Relaxed structures from a DFT study of these cases:
- a Si dangling bond (backed by three O) with added CH3 near the interface of SiO2 on Si(001)
- a Si dangling bond (backed by three O) near the interface of SiO2 on Si(001)

They can include metastable forms and reference structures, such as a clean host or a free molecule. Learned potentials proposed many of the starting structures, and made any amorphous part.

A periodic cell (CH8O86Si166), relaxed in HSE06:
261
Lattice="12.1738 0 0 0 12.1738 0 -0.3008 0.1299 29.8115" pbc="T T T"
O 0.967 8.327 0.036
O 5.982 6.082 0.133
Si 9.371 11.263 0.133
O 3.821 1.378 0.252
Si 2.462 8.951 0.416
O 10.433 10.113 0.513
Si 2.269 0.923 0.571
Si 4.492 5.56 0.649
Si 5.3 1.916 0.719
Si 7.467 6.625 0.698
Si 11.727 7.683 0.66
Si 7.13 10.572 0.656
Si 11.911 3.913 0.768
Si 9.565 3.296 0.926
O 9.871 0.327 1.025
Si 2.33 10.98 1.702
Si 3.523 7.344 1.837
Si 10.914 9.44 1.948
Si 6.121 0.079 1.95
Si 1.121 2.436 1.975
Si 12.104 5.875 2.01
Si 7.21 8.596 1.957
Si 4.827 3.74 2.078
Si 8.419 4.976 2.063
Si 9.663 1.403 2.241
Si 0.524 10.418 3.185
Si 4.179 11.56 3.164
Si 2.927 3.147 3.329
Si 1.772 6.646 3.275
Si 5.327 8.014 3.255
Si 6.644 4.289 3.425
Si 10.252 5.562 3.409
Si 9.045 9.097 3.352
Si 7.809 0.692 3.456
Si 11.586 1.783 3.467
Si 3.549 1.224 4.572
Si 1.131 8.552 4.558
Si 4.755 9.807 4.645
Si 10.879 3.682 4.705
Si 2.369 4.922 4.735
Si 5.994 6.184 4.653
Si 8.445 10.965 4.686
Si -0.045 12.111 4.739
Si 7.206 2.488 4.802
Si 9.656 7.349 4.779
Si 1.784 0.615 6.026
Si 5.332 1.839 6.029
Si 4.205 5.535 6.049
Si 11.527 7.977 6.032
Si 2.933 9.161 5.985
Si 6.597 10.372 6.023
Si 9.067 3.078 6.088
Si 0.524 4.31 6.055
Si 7.801 6.741 6.069
Si 10.263 11.56 6.059
Si 9.669 1.234 7.404
Si 1.144 2.46 7.373
Si 4.777 3.681 7.387
Si 8.429 4.908 7.418
Si -0.072 6.139 7.397
Si 3.568 7.359 7.386
Si 7.205 8.564 7.417
Si 10.88 9.76 7.427
Si 2.359 10.972 7.388
Si 5.986 12.2 7.385
Si 7.822 0.644 8.736
Si 11.494 1.864 8.745
Si 2.956 3.084 8.742
Si 6.599 4.277 8.759
Si 10.27 5.527 8.751
Si 1.753 6.731 8.751
Si 5.388 7.944 8.772
Si 9.042 9.149 8.776
Si 0.53 10.402 8.762
Si 4.172 11.579 8.751
Si -0.078 0.061 10.117
Si 3.56 1.252 10.091
Si 7.231 2.465 10.113
Si 10.895 3.698 10.105
Si 2.371 4.904 10.111
Si 5.985 6.097 10.131
Si 9.634 7.308 10.135
Si 1.121 8.554 10.091
Si 4.785 9.772 10.117
Si 8.434 11.003 10.099
Si 5.389 1.852 11.443
Si 2.946 9.143 11.437
Si 1.743 0.669 11.478
Si 9.059 3.11 11.462
Si 0.565 4.282 11.468
Si 4.168 5.5 11.516
Si 7.812 6.681 11.505
Si 11.476 7.932 11.452
Si 6.61 10.403 11.458
Si 10.255 11.634 11.453
Si 5.996 0.057 12.821
Si 9.674 1.306 12.817
Si 4.803 3.644 12.844
Si -0.037 6.108 12.8
Si 3.529 7.353 12.844
Si 7.186 8.554 12.779
Si 10.828 9.772 12.758
Si 2.328 10.967 12.758
Si 1.183 2.49 12.886
Si 8.439 4.867 12.915
Si 8.987 9.205 14.108
Si 0.496 10.328 14.077
Si 4.139 11.56 14.114
Si 7.823 0.758 14.158
Si 11.491 1.909 14.201
Si 10.352 5.517 14.174
Si 1.733 6.704 14.236
Si 5.37 7.984 14.153
Si 3.046 3.02 14.28
Si 6.572 4.226 14.277
Si 9.72 7.409 15.421
Si 8.368 11.072 15.424
Si -0.105 12.156 15.401
Si 5.972 6.17 15.478
Si 1.05 8.551 15.546
Si 4.772 9.793 15.528
Si 3.591 1.105 15.609
Si 10.918 3.72 15.624
Si 2.499 4.904 15.59
Si 7.138 2.394 15.752
Si 7.94 6.601 16.634
Si 10.281 11.437 16.708
Si 1.774 0.113 16.779
Si 2.833 9.364 16.799
Si 6.436 10.935 16.758
Si 8.883 3.565 16.877
Si 0.676 4.339 16.913
Si 11.252 8.462 16.876
Si 5.521 1.041 17.002
Si 4.301 5.581 17.002
O 8.29 5.075 17.11
O 10.738 9.958 17.237
O 2.316 10.831 17.295
O 0.388 5.79 17.592
H 4.786 4.355 17.702
H 10.04 0.145 17.879
O 7.847 7.64 17.886
O 3.079 8.431 18.139
O 1.262 0.797 18.165
O 1.044 3.373 18.174
O 6.877 10.165 18.151
O 9.226 3.121 18.416
O 11.35 7.851 18.388
Si 4.149 7.308 18.64
Si 11.705 6.351 18.838
Si 7.029 8.687 18.793
O 5.543 8.076 18.941
Si 1.58 2.115 19.025
O 10.366 5.479 18.986
Si 4.569 1.313 19.216
O 3.188 2.207 19.229
Si 9.662 4.16 19.588
O 4.223 12.008 19.808
H 1.719 10.079 19.898
O 3.731 6.726 20.122
O 5.61 2.069 20.201
O 0.41 6.323 20.173
O 7.832 8.83 20.182
O 0.767 1.995 20.422
O 8.398 4.649 20.435
H 1.087 11.654 20.361
O 10.746 3.421 20.49
C 1.713 10.829 20.687
O 6.079 5.738 20.804
O 10.585 0.875 21.123
O 7.997 1.459 21.094
H 2.443 7.823 21.108
O 8.722 11.142 21.12
Si 3.407 11.377 21.098
Si 11.524 2.204 21.171
Si 4.71 6.366 21.389
Si 6.543 2.009 21.517
Si 7.266 4.919 21.526
Si 8.135 9.69 21.516
H 1.271 10.382 21.578
Si 9.113 0.432 21.65
Si 0.546 6.884 21.676
O 4.255 10.134 21.708
O 1.788 7.901 21.807
O 6.711 3.51 22.09
O 11.365 7.65 22.074
O 3.357 0.365 22.234
O 5.053 7.708 22.203
O 4.007 5.242 22.308
O 6.756 9.787 22.334
O 9.232 9.018 22.467
O 0.733 5.604 22.642
Si 5.255 9.262 22.602
O 5.871 1.078 22.667
O 11.764 2.641 22.708
O 7.775 5.804 22.782
Si 4.344 1.141 23.231
O 3.914 2.691 23.181
O 9.982 4.57 23.223
Si 10.403 8.229 23.215
O 9.048 0.507 23.266
Si 3.886 4.24 23.573
Si 11.003 3.493 23.854
Si 8.959 5.64 23.871
O 9.731 7.037 24.086
Si 1.071 5.273 24.178
O 11.271 9.151 24.229
O 5.008 9.421 24.202
O 2.469 4.506 24.282
O 11.307 0.237 24.484
Si 9.851 0.919 24.596
O 4.247 0.466 24.708
O 10.089 2.506 24.742
O -0.075 4.274 24.749
O 5.052 4.53 24.663
O 1.124 6.644 25.015
O 1.699 12 24.979
O 4.807 7.056 25.161
O 8.409 5.116 25.287
Si 5.44 8.508 25.47
O 7.062 8.496 25.638
Si 0.226 12.152 25.628
Si 11.18 9.368 25.84
Si 3.087 12.277 25.777
O 9.066 0.433 25.897
Si 4.952 5.613 25.861
O 9.593 9.412 26.121
O -0.24 10.738 26.304
Si 1.125 7.359 26.462
O 2.267 8.504 26.494
O 0.321 1.3 26.6
O 11.876 8.123 26.625
Si 8.078 9.264 26.645
O 6.287 5.73 26.747
O 3.297 10.996 26.733
O 2.912 1.383 26.76
Si 7.758 5.073 26.757
O 3.691 5.216 26.768
O 7.47 10.752 26.84
O 4.812 8.982 26.889
O 7.469 3.556 27.208
Si 8.292 12.097 27.198
Si 3.312 9.472 27.257
Si 1.562 1.919 27.484
O 1.759 3.539 27.638
O 1.4 6.192 27.57
O 7.294 1.044 27.77
Si 2.491 4.996 27.814
O 8.727 5.882 27.778
O 8.173 8.473 28.048
Si 7.295 2.518 28.424
O 9.332 11.733 28.38
Si 8.739 7.153 28.812
O 2.998 9.377 28.844
O 1.279 1.214 28.915
H -0.165 4.278 29.17
H 6.039 10.486 29.228
O 5.901 2.591 29.261
O 3.172 5.173 29.274
O 8.558 2.817 29.378
O 10.264 7.423 29.352
